Relaxed structures: P63/mmc Zr(10-11) on C2/m Ga4GeO8(20-1)

5 cells of Zr(10-11) on 4 of Ga4GeO8(20-1), with [11-2-3] along [010]; the film is strained by +3.1% and −5.0% in the plane and +0.8% along its normal. The learned potential PET-MAD placed the film on the substrate, for up to three pairs of terminations. DFT then relaxed up to 6 Å on each side of the interface, with the rest of the substrate held and the rest of the film rigid, and the same atoms of each slab alone.

The interface (Ga48Ge12O96Zr50), relaxed in r2SCAN+rVV10:
206
Lattice="6.0142 0 0 -3.0071 15.4353 0 0 0 44.8" pbc="T T F"
O -0.001 1.101 7.204
O 3.007 1.101 7.204
O -1.504 8.819 7.204
O 1.503 8.819 7.204
Ga 1.504 0.914 8.082
Ga 4.511 0.914 8.082
Ga 0 8.632 8.082
Ga 3.007 8.632 8.082
O -0.003 7.093 9.233
O 3.004 7.093 9.233
O -1.506 14.811 9.233
O 1.501 14.811 9.233
O 1.503 2.364 9.437
O 4.51 2.364 9.437
O -0.001 10.081 9.437
O 3.007 10.081 9.437
O 1.502 4.853 9.557
O 4.509 4.853 9.557
O -0.002 12.57 9.557
O 3.005 12.57 9.557
Ga -0.002 3.654 9.658
Ga 3.005 3.654 9.658
Ga -1.506 11.372 9.658
Ga 1.501 11.372 9.658
Ge 1.501 6.587 10.294
Ge 4.508 6.587 10.294
Ge -0.003 14.305 10.294
Ge 3.004 14.305 10.294
O -0.002 0.536 11.119
O 3.005 0.536 11.119
O -1.506 8.254 11.119
O 1.502 8.254 11.119
Ga 1.501 1.663 11.381
Ga 4.508 1.663 11.381
Ga -0.002 9.381 11.381
Ga 3.005 9.381 11.381
O 0 3.112 11.525
O 3.007 3.112 11.525
O -0.002 6.036 11.458
O 3.005 6.036 11.458
O -1.504 10.83 11.525
O 1.504 10.83 11.525
O -1.506 13.754 11.458
O 1.502 13.754 11.458
Ga 0 4.625 12.634
Ga 3.007 4.625 12.634
Ga -1.504 12.343 12.634
Ga 1.504 12.343 12.634
O 1.504 1.536 13.322
O 4.511 1.536 13.322
O 0 9.254 13.322
O 3.007 9.254 13.322
O 1.504 4.574 13.655
O 4.511 4.574 13.655
O 0 12.291 13.655
O 3.007 12.291 13.655
Ga 0 1.448 14.348
Ga 3.007 1.448 14.348
Ga -1.504 9.165 14.348
Ga 1.504 9.165 14.348
O 1.504 7.622 15.358
O 4.511 7.622 15.358
O 0 15.339 15.358
O 3.007 15.339 15.358
O 0 2.938 15.486
O 3.007 2.938 15.486
O -1.504 10.656 15.486
O 1.504 10.656 15.486
Ga 1.504 4.31 15.581
Ga 4.511 4.31 15.581
Ga 0 12.027 15.581
Ga 3.007 12.027 15.581
O 0 5.459 15.899
O 3.007 5.459 15.899
O -1.504 13.177 15.899
O 1.504 13.177 15.899
Ge 0 7.182 16.523
Ge 3.007 7.182 16.523
Ge -1.504 14.899 16.523
Ge 1.504 14.899 16.523
O 1.504 1.186 17.146
O 4.511 1.186 17.146
O 0 8.904 17.146
O 3.007 8.904 17.146
Ga 0 2.336 17.464
Ga 3.007 2.336 17.464
Ga -1.504 10.054 17.464
Ga 1.504 10.054 17.464
O 1.504 3.707 17.559
O 4.511 3.707 17.559
O 0 11.425 17.559
O 3.007 11.425 17.559
O 1.504 6.741 17.686
O 4.511 6.741 17.686
O 0 14.459 17.686
O 3.007 14.459 17.686
Ga 1.504 5.198 18.697
Ga 4.511 5.198 18.697
Ga 0 12.916 18.697
Ga 3.007 12.916 18.697
O 0 2.072 19.39
O 3.007 2.072 19.39
O -1.504 9.79 19.39
O 1.504 9.79 19.39
O 0 5.11 19.723
O 3.007 5.11 19.723
O -1.504 12.827 19.723
O 1.504 12.827 19.723
Ga 4.51 1.939 20.351
Ga 1.503 2.033 20.436
Ga 3.008 9.671 20.376
Ga -0.001 9.751 20.443
O 1.511 3.563 21.401
O -0.006 11.272 21.448
O 1.497 0.474 21.469
O 4.499 0.46 21.462
O 4.51 3.426 21.482
O 0.005 8.231 21.521
O 3.012 8.224 21.523
Ga 0.042 4.793 21.641
Ga 2.976 4.799 21.645
O 3.011 11.143 21.554
Ga -1.476 12.508 21.648
Ga 1.463 12.513 21.665
O 4.524 5.986 22
O 3.012 13.674 21.989
O 1.508 6.008 22.069
O -0.021 13.708 22.065
Ge 2.999 0.002 22.604
Ge -1.491 7.714 22.642
Ge 2.993 15.414 22.591
Ge 1.51 7.738 22.663
Ga 4.503 2.858 23.323
O -0.027 1.656 23.358
O 3.004 1.653 23.374
O -1.511 9.396 23.444
O 1.509 9.408 23.446
Ga 3 10.592 23.422
O -0.059 4.138 23.579
O 3.098 4.153 23.59
O -1.565 11.899 23.736
O 1.557 11.921 23.673
O 0.027 7.27 23.84
O 3.022 7.26 23.817
O -1.551 15.016 23.816
O 1.516 14.97 23.769
Ga 1.466 2.308 24.43
Ga -0.032 10.175 24.464
Ga 0.052 5.598 24.6
Ga 3.074 5.626 24.606
Ga -1.589 13.419 24.702
Ga 1.489 13.405 24.686
O 1.561 5.381 25.7
O 4.577 5.644 25.68
O -0.041 13.698 25.766
O 2.951 13.433 25.889
Zr 2.691 0.138 27.194
Zr 1.862 3.384 27.151
Zr 0.878 9.443 27.235
Zr 0.014 12.284 27.4
Zr 1.519 6.519 27.524
Zr 3.871 8.851 27.536
Zr 3.008 11.747 27.544
Zr 4.88 2.412 27.614
Zr 2.686 14.891 27.626
Zr 4.397 5.617 27.717
Zr 1.076 1.527 29.623
Zr -1.365 13.877 29.641
Zr 0.406 4.592 29.69
Zr -0.254 7.703 29.739
Zr -0.897 10.765 29.751
Zr 4.054 0.696 30.016
Zr 3.36 3.766 29.991
Zr 2.155 9.919 29.958
Zr 1.584 13.032 29.953
Zr 2.771 6.912 30.16
Zr 5.383 2.752 32.162
Zr 4.781 5.839 32.162
Zr 4.18 8.926 32.162
Zr 3.578 12.013 32.162
Zr 2.977 15.101 32.162
Zr 2.345 1.884 32.527
Zr 1.743 4.971 32.527
Zr 1.142 8.058 32.527
Zr 0.54 11.146 32.527
Zr -0.061 14.233 32.527
Zr 4.365 0.901 34.627
Zr 3.764 3.988 34.627
Zr 3.162 7.075 34.627
Zr 2.561 10.162 34.627
Zr 1.959 13.249 34.627
Zr 0.745 2.999 35.063
Zr 0.144 6.086 35.063
Zr -0.457 9.173 35.063
Zr -1.059 12.26 35.063
Zr -1.66 15.347 35.063
Zr 2.866 2.094 37.035
Zr 2.264 5.181 37.035
Zr 1.663 8.268 37.035
Zr 1.061 11.355 37.035
Zr 0.46 14.443 37.035
Zr 5.793 1.068 37.339
Zr 5.192 4.155 37.339
Zr 4.59 7.242 37.339
Zr 3.989 10.329 37.339
Zr 3.387 13.416 37.339

The strained slab of P63/mmc Zr(10-11) alone (Zr50), relaxed in r2SCAN+rVV10:
50
Lattice="6.0142 0 0 -3.0071 15.4353 0 0 0 23.04" pbc="T T F"
Zr 2.498 0.196 6.505
Zr 1.896 3.283 6.503
Zr 1.293 6.371 6.502
Zr 0.694 9.457 6.504
Zr 0.09 12.544 6.503
Zr 4.849 2.317 6.827
Zr 4.248 5.403 6.828
Zr 3.647 8.49 6.826
Zr 3.044 11.578 6.828
Zr 2.444 14.665 6.828
Zr 0.963 1.46 8.824
Zr 0.362 4.547 8.823
Zr -0.242 7.634 8.823
Zr -0.842 10.721 8.823
Zr -1.444 13.809 8.824
Zr 3.966 0.512 9.2
Zr 3.363 3.599 9.2
Zr 2.761 6.687 9.199
Zr 2.16 9.772 9.2
Zr 1.558 12.86 9.2
Zr 5.351 2.595 11.336
Zr 4.75 5.682 11.336
Zr 4.148 8.769 11.336
Zr 3.547 11.856 11.336
Zr 2.945 14.943 11.336
Zr 2.313 1.727 11.701
Zr 1.712 4.814 11.701
Zr 1.11 7.901 11.701
Zr 0.509 10.988 11.701
Zr -0.092 14.075 11.701
Zr 4.334 0.743 13.802
Zr 3.732 3.83 13.802
Zr 3.131 6.917 13.802
Zr 2.529 10.004 13.802
Zr 1.928 13.091 13.802
Zr 0.714 2.841 14.238
Zr 0.113 5.928 14.238
Zr -0.489 9.015 14.238
Zr -1.09 12.102 14.238
Zr -1.692 15.19 14.238
Zr 2.834 1.937 16.209
Zr 2.233 5.024 16.209
Zr 1.632 8.111 16.209
Zr 1.03 11.198 16.209
Zr 0.429 14.285 16.209
Zr 5.762 0.91 16.513
Zr 5.16 3.997 16.513
Zr 4.559 7.084 16.513
Zr 3.958 10.171 16.513
Zr 3.356 13.259 16.513
